Relaxed structures from a DFT study of Be on C's site in SiC (P63mc)

They can include metastable forms and reference structures, such as a clean host or a free molecule. Learned potentials proposed many of the starting structures, and made any amorphous part.

A periodic cell (BeC199Si200, charge -1, net moment 1 μB), relaxed in DD-r2SCAN (15.1% exact exchange):
400
Lattice="15.3472 0 0 -7.6736 13.291 0 0 0 20.0951" pbc="T T T"
Si 0.003 0.002 -0.001
Si 3.066 0.002 -0.001
Si 6.139 0.004 -0.002
Si 7.678 2.638 0.001
Si 10.738 2.638 0
Si 1.535 2.66 -0.002
Si 4.605 2.657 -0.001
Si 13.811 2.657 -0.001
Si 0 5.319 -0.001
Si 3.069 5.319 -0.001
Si 6.139 5.312 0
Si 9.208 5.307 0.001
Si 12.277 5.312 0
Si -1.536 7.973 0
Si 1.534 7.982 0
Si 4.605 7.973 -0.001
Si 7.673 7.972 0
Si 10.742 7.972 0
Si -6.139 10.633 0.001
Si -3.069 10.635 0.001
Si 0.004 10.638 -0.001
Si 3.064 10.638 -0.002
Si 6.137 10.635 0.001
C 0.023 0.002 1.883
C 3.045 0.002 1.883
C 6.047 0.009 1.882
C 12.368 0.01 1.881
C -1.527 2.665 1.885
C 1.535 2.664 1.883
C 4.597 2.665 1.885
C 7.66 2.671 1.891
C 10.758 2.673 1.89
C -3.066 5.321 1.884
C 0.002 5.323 1.884
C 3.067 5.323 1.884
C 6.135 5.321 1.884
C 9.208 5.313 1.887
C -1.543 7.966 1.883
C 1.534 7.987 1.886
C 4.611 7.967 1.883
C 7.675 7.971 1.885
C 10.74 7.971 1.885
C -3.08 10.63 1.886
C -0.026 10.612 1.884
C 3.092 10.615 1.884
C 6.148 10.631 1.885
C 9.208 10.631 1.885
Be 1.531 13.252 1.862
Si 0.004 1.774 2.51
Si 3.065 1.774 2.51
Si 6.13 1.769 2.515
Si 12.287 1.771 2.515
Si -1.531 4.434 2.511
Si 1.534 4.435 2.51
Si 4.6 4.434 2.511
Si 7.666 4.433 2.514
Si 10.751 4.434 2.513
Si -3.071 7.087 2.512
Si 0.001 7.096 2.51
Si 3.068 7.096 2.51
Si 6.139 7.087 2.512
Si 9.208 7.084 2.512
Si -4.607 9.743 2.512
Si -1.543 9.738 2.511
Si 4.611 9.74 2.511
Si 7.675 9.743 2.511
Si 1.534 9.774 2.513
Si -6.14 12.406 2.512
Si -3.108 12.408 2.512
Si -0.122 12.407 2.543
Si 3.19 12.411 2.544
Si 6.176 12.409 2.511
Si 9.211 1.836 2.602
C 0.001 1.774 4.404
C 3.067 1.773 4.404
C 6.138 1.772 4.412
C 12.278 1.772 4.412
C -1.533 4.433 4.404
C 1.534 4.433 4.402
C 4.602 4.433 4.404
C 7.669 4.434 4.407
C 10.747 4.435 4.407
C -3.07 7.089 4.404
C 0 7.093 4.403
C 3.068 7.093 4.403
C 6.139 7.089 4.404
C 9.208 7.087 4.404
C -4.607 9.745 4.404
C -1.541 9.743 4.405
C 4.609 9.743 4.404
C 7.675 9.745 4.404
C 1.534 9.758 4.409
C -6.139 12.404 4.405
C -3.082 12.405 4.407
C -0.039 12.394 4.448
C 3.106 12.395 4.447
C 6.15 12.405 4.406
C 9.208 1.809 4.471
Si 0.003 0.001 5.026
Si 3.065 0.001 5.026
Si -1.535 2.659 5.024
Si 1.534 2.661 5.022
Si 4.604 2.659 5.024
Si 7.666 2.667 5.046
Si 10.75 2.667 5.046
Si -3.068 5.318 5.025
Si 0 5.32 5.022
Si 3.068 5.32 5.022
Si 6.137 5.318 5.024
Si 9.208 5.315 5.024
Si -4.605 7.974 5.023
Si -1.536 7.976 5.023
Si 1.534 7.984 5.021
Si 4.605 7.976 5.023
Si 7.673 7.974 5.023
Si -6.139 10.632 5.023
Si -3.072 10.634 5.022
Si -0.01 10.634 5.034
Si 3.078 10.634 5.034
Si 6.14 10.634 5.022
Si -1.548 13.289 5.041
Si 1.534 13.286 4.997
Si 4.616 13.289 5.041
C 0.002 0.003 6.912
C 3.067 0.003 6.912
C 6.129 0.005 6.924
C 12.287 0.005 6.924
C -1.532 2.661 6.911
C 1.534 2.661 6.909
C 4.601 2.661 6.911
C 7.665 2.663 6.926
C 10.751 2.663 6.926
C -3.068 5.317 6.911
C 0 5.319 6.908
C 3.068 5.319 6.908
C 6.137 5.317 6.911
C 9.208 5.316 6.91
C -4.605 7.974 6.909
C -1.535 7.974 6.91
C 1.534 7.976 6.909
C 4.604 7.975 6.91
C 7.673 7.974 6.909
C -6.139 10.633 6.909
C -3.071 10.633 6.909
C -0.002 10.627 6.92
C 3.071 10.628 6.919
C 6.14 10.633 6.909
C 1.534 13.29 6.904
Si 1.534 0.888 7.538
Si 4.6 0.89 7.543
Si 7.674 0.884 7.536
Si 10.742 0.884 7.536
Si 13.816 0.89 7.543
Si 0.001 3.547 7.536
Si 3.068 3.547 7.536
Si 6.134 3.546 7.544
Si 9.208 3.544 7.541
Si 12.282 3.546 7.544
Si -1.535 6.204 7.536
Si 1.534 6.205 7.535
Si 4.603 6.204 7.536
Si 7.673 6.202 7.536
Si 10.743 6.202 7.536
Si -3.07 8.861 7.535
Si 0 8.86 7.54
Si 3.069 8.86 7.539
Si 6.138 8.861 7.535
Si 9.208 8.861 7.535
Si -4.605 11.52 7.536
Si -1.536 11.52 7.539
Si 1.534 11.52 7.535
Si 4.604 11.52 7.539
Si 7.673 11.52 7.536
C 1.534 0.888 9.428
C 4.6 0.889 9.432
C 7.673 0.886 9.428
C 10.743 0.886 9.428
C 13.815 0.889 9.432
C 0.001 3.546 9.427
C 3.068 3.546 9.427
C 6.135 3.546 9.432
C 9.208 3.545 9.43
C 12.281 3.546 9.432
C -1.534 6.203 9.427
C 1.534 6.203 9.426
C 4.603 6.203 9.427
C 7.673 6.203 9.427
C 10.743 6.203 9.427
C -3.07 8.86 9.426
C 0 8.858 9.43
C 3.069 8.858 9.429
C 6.139 8.86 9.426
C 9.208 8.861 9.427
C -4.605 11.52 9.427
C -1.537 11.519 9.429
C 1.534 11.518 9.428
C 4.605 11.519 9.429
C 7.674 11.52 9.427
Si 0.001 0.001 10.048
Si 3.068 0.001 10.048
Si 6.137 0.001 10.046
Si 9.208 0 10.046
Si 12.278 0.001 10.046
Si 1.534 2.66 10.048
Si 7.672 2.658 10.047
Si 10.744 2.658 10.047
Si -3.069 5.317 10.048
Si 0 5.317 10.047
Si 3.068 5.317 10.047
Si 6.137 5.317 10.048
Si 9.208 5.317 10.047
Si -4.604 7.975 10.047
Si -1.535 7.974 10.047
Si 1.534 7.974 10.048
Si 4.604 7.974 10.047
Si 7.673 7.975 10.047
Si -6.139 10.633 10.047
Si -3.071 10.633 10.046
Si 0 10.632 10.046
Si 3.069 10.632 10.046
Si 6.139 10.633 10.046
Si -1.533 2.66 10.05
Si 4.601 2.66 10.05
C 0.001 0 11.931
C 3.068 0 11.931
C 6.137 0 11.929
C 9.208 0 11.928
C 12.279 0 11.929
C -1.533 2.659 11.933
C 1.534 2.659 11.932
C 4.602 2.659 11.933
C 7.672 2.659 11.929
C 10.743 2.659 11.929
C -3.069 5.317 11.931
C 0 5.317 11.932
C 3.069 5.317 11.932
C 6.138 5.317 11.931
C 9.208 5.318 11.93
C -4.605 7.974 11.931
C -1.536 7.973 11.93
C 1.534 7.973 11.931
C 4.605 7.973 11.93
C 7.673 7.974 11.931
C -6.139 10.632 11.931
C -3.072 10.632 11.929
C -0.001 10.631 11.928
C 3.07 10.631 11.928
C 6.14 10.632 11.929
Si 0 1.772 12.561
Si 3.069 1.772 12.561
Si 6.138 1.772 12.558
Si 9.208 1.772 12.556
Si 12.278 1.772 12.558
Si -1.535 4.431 12.561
Si 1.534 4.431 12.561
Si 4.604 4.431 12.561
Si 7.673 4.431 12.558
Si 10.743 4.431 12.558
Si -3.07 7.088 12.56
Si -0.001 7.089 12.56
Si 3.069 7.089 12.56
Si 6.139 7.088 12.56
Si 9.208 7.088 12.56
Si -4.605 9.746 12.56
Si -1.537 9.746 12.556
Si 1.534 9.746 12.557
Si 4.606 9.746 12.556
Si 7.674 9.746 12.56
Si -6.139 12.404 12.56
Si -3.071 12.404 12.557
Si -0.001 12.405 12.555
Si 3.07 12.405 12.555
Si 6.14 12.404 12.557
C 0 1.772 14.45
C 3.069 1.772 14.45
C 6.138 1.772 14.445
C 9.208 1.773 14.441
C 12.278 1.772 14.445
C -1.535 4.431 14.45
C 1.534 4.431 14.45
C 4.604 4.431 14.45
C 7.673 4.433 14.444
C 10.743 4.433 14.444
C -3.071 7.088 14.449
C -0.001 7.088 14.449
C 3.069 7.088 14.449
C 6.139 7.088 14.449
C 9.208 7.088 14.45
C -4.606 9.745 14.449
C -1.539 9.744 14.442
C 1.534 9.746 14.444
C 4.608 9.744 14.442
C 7.674 9.745 14.449
C -6.139 12.403 14.449
C -3.073 12.402 14.443
C -0.002 12.404 14.44
C 3.071 12.404 14.44
C 6.142 12.402 14.443
Si 9.208 -0.001 15.061
Si -1.536 2.658 15.071
Si 1.534 2.658 15.072
Si 4.605 2.658 15.071
Si 7.674 2.66 15.063
Si 10.742 2.661 15.063
Si -0.001 5.317 15.072
Si 3.069 5.317 15.072
Si 6.139 5.316 15.071
Si 9.208 5.316 15.071
Si 12.276 5.316 15.071
Si -4.605 7.974 15.072
Si -1.536 7.974 15.071
Si 1.534 7.976 15.071
Si 4.605 7.974 15.071
Si 7.674 7.974 15.072
Si -6.139 10.632 15.072
Si -3.071 10.632 15.07
Si -0.005 10.63 15.06
Si 3.074 10.63 15.06
Si 6.14 10.632 15.069
Si -7.674 13.289 15.07
Si -4.605 13.289 15.07
Si -1.538 13.288 15.062
Si 4.607 13.288 15.062
C 7.674 2.663 16.937
C 10.742 2.663 16.937
C -0.01 10.626 16.933
C 3.079 10.626 16.933
C -1.543 13.286 16.936
C 1.534 13.288 16.936
C 4.612 13.286 16.936
C 0.001 -0.001 16.952
C 3.067 -0.001 16.952
C -1.535 2.658 16.952
C 1.534 2.659 16.954
C 4.604 2.658 16.953
C 0 5.317 16.954
C 3.069 5.317 16.954
C 6.139 5.315 16.954
C 9.208 5.315 16.954
C 12.277 5.315 16.954
C -1.537 7.973 16.953
C 1.534 7.975 16.953
C 4.606 7.973 16.953
C 7.674 7.973 16.955
C 10.742 7.973 16.955
C -6.139 10.631 16.955
C -3.072 10.631 16.953
C 6.14 10.631 16.953
Si 1.534 11.499 17.548
Si 1.534 0.886 17.582
Si 4.603 0.885 17.581
Si 7.662 0.889 17.558
Si 10.754 0.889 17.557
Si 13.813 0.885 17.581
Si -0.001 3.544 17.584
Si 3.07 3.544 17.584
Si 6.142 3.541 17.584
Si 9.208 3.539 17.581
Si 12.274 3.541 17.584
Si -1.536 6.202 17.584
Si 1.534 6.205 17.585
Si 4.605 6.202 17.584
Si 7.674 6.2 17.585
Si 10.742 6.2 17.585
Si -3.07 8.86 17.584
Si -0.002 8.862 17.582
Si 3.071 8.862 17.582
Si 6.139 8.86 17.584
Si 9.208 8.86 17.585
Si -4.605 11.518 17.584
Si -1.534 11.519 17.579
Si 4.603 11.519 17.579
Si 7.673 11.519 17.584
C 7.648 0.892 19.417
C 10.768 0.893 19.417
C 1.534 11.467 19.4
C 1.534 0.889 19.469
C 4.597 0.887 19.468
C 13.819 0.887 19.468
C 0 3.547 19.473
C 3.069 3.546 19.473
C 6.141 3.542 19.474
C 9.208 3.537 19.472
C 12.275 3.542 19.474
C -1.537 6.201 19.472
C 1.534 6.205 19.474
C 4.606 6.201 19.472
C 7.674 6.2 19.474
C 10.741 6.2 19.474
C -3.072 8.86 19.474
C -0.006 8.858 19.471
C 3.074 8.858 19.471
C 6.14 8.86 19.474
C 9.208 8.859 19.474
C -4.606 11.519 19.473
C -1.536 11.52 19.47
C 4.605 11.52 19.47
C 7.674 11.519 19.473
Si 1.535 13.255 19.988
Si 12.277 0.005 20.093

A periodic cell (BeC199Si200, charge -2), relaxed in DD-r2SCAN (15.1% exact exchange):
400
Lattice="15.3472 0 0 -7.6736 13.291 0 0 0 20.0951" pbc="T T T"
Si 3.069 0.002 0.002
Si 6.139 0.002 0.002
Si 9.219 0.007 0.009
Si 15.336 0.006 0.009
Si 10.743 2.646 0.009
Si 13.812 2.646 0.009
Si 1.53 2.656 0.002
Si 4.604 2.659 0
Si 7.677 2.656 0.002
Si 0.001 5.315 0.002
Si 3.069 5.317 0
Si 6.138 5.317 0
Si 9.206 5.315 0.002
Si 12.277 5.31 0.005
Si -1.534 7.974 0.003
Si 1.536 7.974 0.002
Si 4.604 7.979 0.002
Si 7.671 7.974 0.002
Si 10.741 7.974 0.003
Si -3.07 10.635 0.003
Si 0.005 10.637 0.005
Si 3.08 10.64 0.009
Si 6.128 10.64 0.009
Si 9.202 10.637 0.004
C 0.066 -0.001 1.887
C 3.087 -0.001 1.885
C 6.12 -0.001 1.885
C 9.141 -0.001 1.887
Be 12.277 0 1.902
C -1.503 2.717 1.887
C 1.537 2.661 1.886
C 4.604 2.66 1.884
C 7.67 2.661 1.886
C 10.71 2.717 1.887
C -3.07 5.326 1.887
C 0.008 5.333 1.885
C 3.07 5.316 1.884
C 6.137 5.316 1.884
C 9.2 5.333 1.885
C -4.604 7.976 1.886
C -1.536 7.976 1.886
C 1.524 7.96 1.885
C 4.604 7.971 1.886
C 7.683 7.96 1.885
C -6.132 10.629 1.887
C -3.07 10.632 1.886
C -0.008 10.629 1.887
C 3.035 10.576 1.887
C 6.172 10.576 1.887
Si -0.012 1.766 2.509
Si 3.068 1.771 2.509
Si 6.139 1.771 2.509
Si 9.219 1.766 2.509
Si 12.277 1.836 2.529
Si -1.522 4.444 2.51
Si 1.533 4.431 2.509
Si 4.604 4.431 2.509
Si 7.675 4.431 2.509
Si 10.729 4.444 2.51
Si -3.07 7.089 2.511
Si 0.001 7.088 2.512
Si 3.068 7.09 2.509
Si 6.139 7.09 2.509
Si 9.206 7.088 2.512
Si -4.604 9.747 2.511
Si -1.536 9.747 2.511
Si 1.529 9.729 2.51
Si 7.678 9.729 2.51
Si 4.604 9.76 2.509
Si -6.121 12.41 2.51
Si -3.07 12.407 2.512
Si -0.019 12.41 2.51
Si 3.014 12.374 2.529
Si 6.194 12.373 2.529
C -0.004 1.77 4.409
C 3.069 1.772 4.404
C 6.138 1.772 4.404
C 9.212 1.77 4.409
C -1.531 4.441 4.406
C 1.534 4.431 4.404
C 4.604 4.431 4.403
C 7.673 4.431 4.404
C 10.738 4.441 4.406
C -3.07 7.091 4.405
C -0.001 7.089 4.406
C 3.069 7.089 4.404
C 6.139 7.089 4.404
C 9.208 7.089 4.406
C -4.603 9.746 4.405
C -1.537 9.746 4.405
C 1.528 9.738 4.406
C 7.679 9.738 4.406
C 4.604 9.752 4.409
C -6.129 12.404 4.406
C -3.07 12.405 4.406
C -0.011 12.404 4.406
C 12.277 1.817 4.451
C 3.031 12.383 4.451
C 6.177 12.383 4.451
Si 3.069 -0.001 5.023
Si 6.138 -0.001 5.023
Si 12.277 0 4.967
Si -1.54 2.666 5.032
Si 1.527 2.655 5.019
Si 4.604 2.658 5.02
Si 7.68 2.655 5.019
Si 10.748 2.666 5.032
Si -3.07 5.316 5.02
Si -0.001 5.318 5.023
Si 3.068 5.317 5.02
Si 6.139 5.317 5.02
Si 9.208 5.318 5.023
Si -4.605 7.975 5.021
Si -1.535 7.975 5.021
Si 1.533 7.975 5.023
Si 4.604 7.983 5.019
Si 7.674 7.975 5.023
Si -6.14 10.634 5.02
Si -3.07 10.633 5.021
Si 0 10.634 5.02
Si 3.06 10.634 5.032
Si 6.147 10.634 5.032
Si -7.67 13.283 5.032
Si 1.53 13.283 5.032
C 0.008 0.004 6.922
C 3.07 0.002 6.912
C 6.137 0.002 6.912
C 9.199 0.004 6.922
C 12.277 0 6.897
C -1.527 2.664 6.922
C 1.536 2.66 6.91
C 4.604 2.659 6.908
C 7.671 2.66 6.91
C 10.735 2.664 6.922
C -3.07 5.317 6.91
C 0.002 5.317 6.912
C 3.069 5.317 6.908
C 6.138 5.317 6.908
C 9.206 5.317 6.912
C -4.605 7.975 6.909
C -1.535 7.975 6.909
C 1.535 7.973 6.912
C 4.604 7.972 6.91
C 7.672 7.973 6.912
C -6.139 10.633 6.91
C -3.07 10.633 6.909
C -0.001 10.633 6.91
C 3.068 10.624 6.922
C 6.139 10.624 6.922
Si 1.535 0.888 7.54
Si 4.604 0.887 7.536
Si 7.672 0.888 7.54
Si 10.746 0.884 7.529
Si 13.808 0.884 7.529
Si 0.002 3.544 7.54
Si 3.069 3.545 7.534
Si 6.138 3.545 7.534
Si 9.206 3.544 7.54
Si 12.277 3.542 7.535
Si -1.535 6.202 7.534
Si 1.534 6.203 7.536
Si 4.604 6.203 7.534
Si 7.673 6.203 7.536
Si 10.742 6.202 7.534
Si -3.07 8.861 7.534
Si 0.001 8.861 7.534
Si 3.07 8.859 7.54
Si 6.137 8.859 7.54
Si 9.207 8.861 7.534
Si -4.606 11.52 7.534
Si -1.534 11.52 7.534
Si 1.536 11.52 7.535
Si 4.604 11.524 7.529
Si 7.671 11.52 7.535
C 1.537 0.889 9.431
C 4.604 0.888 9.428
C 7.67 0.889 9.431
C 10.742 0.886 9.426
C 13.812 0.887 9.426
C 0.003 3.546 9.431
C 3.07 3.545 9.427
C 6.137 3.545 9.427
C 9.204 3.546 9.431
C 12.277 3.546 9.429
C -1.535 6.203 9.427
C 1.535 6.202 9.428
C 4.604 6.202 9.427
C 7.672 6.202 9.428
C 10.742 6.203 9.427
C -3.07 8.861 9.427
C 0 8.86 9.427
C 3.069 8.857 9.431
C 6.138 8.857 9.431
C 9.208 8.86 9.427
C -4.604 11.52 9.427
C -1.536 11.52 9.427
C 1.533 11.519 9.429
C 4.604 11.519 9.426
C 7.674 11.519 9.429
Si -0.001 0.001 10.044
Si 3.069 0.001 10.047
Si 6.138 0.001 10.047
Si 9.208 0.001 10.044
Si 12.277 0 10.043
Si -1.535 2.658 10.044
Si 1.536 2.66 10.049
Si 4.604 2.659 10.047
Si 7.671 2.66 10.049
Si 10.742 2.658 10.044
Si -3.07 5.316 10.046
Si 0.001 5.317 10.047
Si 3.069 5.316 10.047
Si 6.138 5.317 10.047
Si 9.207 5.317 10.047
Si -4.605 7.975 10.046
Si -1.535 7.975 10.046
Si 1.535 7.974 10.047
Si 4.604 7.973 10.049
Si 7.672 7.974 10.047
Si -6.14 10.633 10.046
Si -3.07 10.634 10.046
Si 0 10.633 10.046
Si 3.07 10.633 10.044
Si 6.137 10.633 10.044
C 0.001 0.001 11.929
C 3.07 0 11.931
C 6.137 0 11.931
C 9.207 0.001 11.929
C 12.277 0 11.927
C -1.535 2.66 11.929
C 1.535 2.659 11.932
C 4.604 2.659 11.932
C 7.672 2.659 11.932
C 10.742 2.66 11.929
C -3.07 5.318 11.929
C 0 5.318 11.931
C 3.069 5.317 11.932
C 6.138 5.317 11.932
C 9.207 5.318 11.931
C -4.605 7.975 11.931
C -1.536 7.975 11.931
C 1.533 7.974 11.931
C 4.604 7.973 11.932
C 7.674 7.974 11.931
C -6.138 10.632 11.929
C -3.07 10.633 11.931
C -0.002 10.632 11.929
C 3.068 10.632 11.929
C 6.139 10.632 11.929
Si -0.001 1.773 12.559
Si 3.069 1.772 12.561
Si 6.138 1.772 12.561
Si 9.208 1.773 12.559
Si 12.277 1.772 12.556
Si -1.535 4.432 12.558
Si 1.534 4.431 12.561
Si 4.604 4.431 12.561
Si 7.673 4.431 12.561
Si 10.743 4.432 12.558
Si -3.07 7.089 12.56
Si -0.001 7.089 12.561
Si 3.069 7.089 12.561
Si 6.139 7.089 12.561
Si 9.208 7.089 12.561
Si -4.605 9.747 12.561
Si -1.535 9.747 12.561
Si 1.533 9.747 12.558
Si 4.604 9.747 12.559
Si 7.674 9.747 12.558
Si -6.139 12.405 12.558
Si -3.07 12.405 12.561
Si -0.001 12.405 12.558
Si 3.069 12.405 12.556
Si 6.138 12.405 12.556
C 0 1.773 14.445
C 3.069 1.772 14.45
C 6.138 1.772 14.45
C 9.207 1.773 14.445
C 12.277 1.774 14.441
C -1.535 4.434 14.444
C 1.534 4.431 14.449
C 4.604 4.431 14.45
C 7.673 4.431 14.45
C 10.743 4.434 14.444
C -3.07 7.09 14.45
C -0.001 7.089 14.449
C 3.068 7.089 14.45
C 6.139 7.089 14.45
C 9.208 7.089 14.449
C -4.604 9.747 14.45
C -1.536 9.747 14.45
C 1.531 9.746 14.444
C 4.604 9.747 14.445
C 7.676 9.746 14.444
C -6.137 12.404 14.444
C -3.07 12.405 14.449
C -0.003 12.404 14.444
C 3.068 12.405 14.441
C 6.139 12.405 14.441
Si 3.069 -0.001 15.072
Si 6.139 -0.001 15.073
Si 12.277 0 15.068
Si -1.537 2.662 15.066
Si 1.533 2.658 15.073
Si 4.604 2.658 15.073
Si 7.675 2.658 15.073
Si 10.744 2.662 15.066
Si -3.07 5.317 15.072
Si -0.002 5.317 15.072
Si 3.068 5.317 15.073
Si 6.139 5.317 15.073
Si 9.209 5.317 15.072
Si -4.605 7.975 15.074
Si -1.535 7.975 15.074
Si 1.533 7.976 15.073
Si 4.604 7.977 15.073
Si 7.674 7.976 15.072
Si -6.139 10.633 15.072
Si -3.07 10.633 15.074
Si -0.001 10.633 15.072
Si 3.066 10.633 15.066
Si 6.142 10.633 15.066
Si -7.672 13.289 15.066
Si 1.532 13.289 15.066
C 12.277 0 16.939
C -1.536 2.666 16.938
C 10.743 2.666 16.938
C 3.062 10.63 16.938
C 6.145 10.63 16.938
C -7.668 13.287 16.938
C 1.528 13.287 16.938
C 3.07 0 16.953
C 6.138 0 16.953
C 1.534 2.658 16.952
C 4.604 2.659 16.954
C 7.673 2.658 16.952
C -3.07 5.318 16.954
C -0.001 5.318 16.953
C 3.069 5.317 16.954
C 6.138 5.317 16.954
C 9.208 5.318 16.953
C -4.605 7.975 16.955
C -1.535 7.975 16.955
C 1.533 7.975 16.953
C 4.604 7.975 16.952
C 7.674 7.975 16.953
C -6.139 10.633 16.954
C -3.07 10.633 16.955
C -0.001 10.633 16.954
Si 1.532 0.885 17.586
Si 4.604 0.886 17.585
Si 7.676 0.885 17.586
Si 10.733 0.892 17.569
Si 13.821 0.892 17.569
Si -0.003 3.543 17.586
Si 3.067 3.544 17.586
Si 6.14 3.544 17.586
Si 9.211 3.543 17.586
Si 12.277 3.54 17.585
Si -1.536 6.202 17.587
Si 1.533 6.203 17.585
Si 4.604 6.205 17.586
Si 7.674 6.203 17.585
Si 10.743 6.202 17.587
Si -3.07 8.861 17.587
Si 0 8.862 17.587
Si 3.069 8.864 17.586
Si 6.139 8.864 17.586
Si 9.207 8.862 17.587
Si -4.606 11.52 17.587
Si -1.534 11.52 17.587
Si 1.538 11.521 17.585
Si 4.604 11.509 17.569
Si 7.669 11.521 17.585
C 10.714 0.903 19.42
C 13.84 0.903 19.42
C 4.604 11.487 19.42
C 1.539 0.886 19.471
C 4.604 0.887 19.471
C 7.668 0.886 19.471
C 0.001 3.549 19.471
C 3.069 3.545 19.473
C 6.138 3.545 19.473
C 9.206 3.549 19.471
C 12.277 3.543 19.473
C -1.535 6.203 19.474
C 1.535 6.203 19.471
C 4.604 6.203 19.473
C 7.673 6.203 19.471
C 10.743 6.203 19.474
C -3.07 8.861 19.475
C -0.001 8.861 19.474
C 3.066 8.857 19.471
C 6.141 8.857 19.471
C 9.208 8.861 19.474
C -4.605 11.519 19.474
C -1.535 11.519 19.474
C 1.536 11.52 19.473
C 7.671 11.52 19.473
Si 12.277 0 20.054
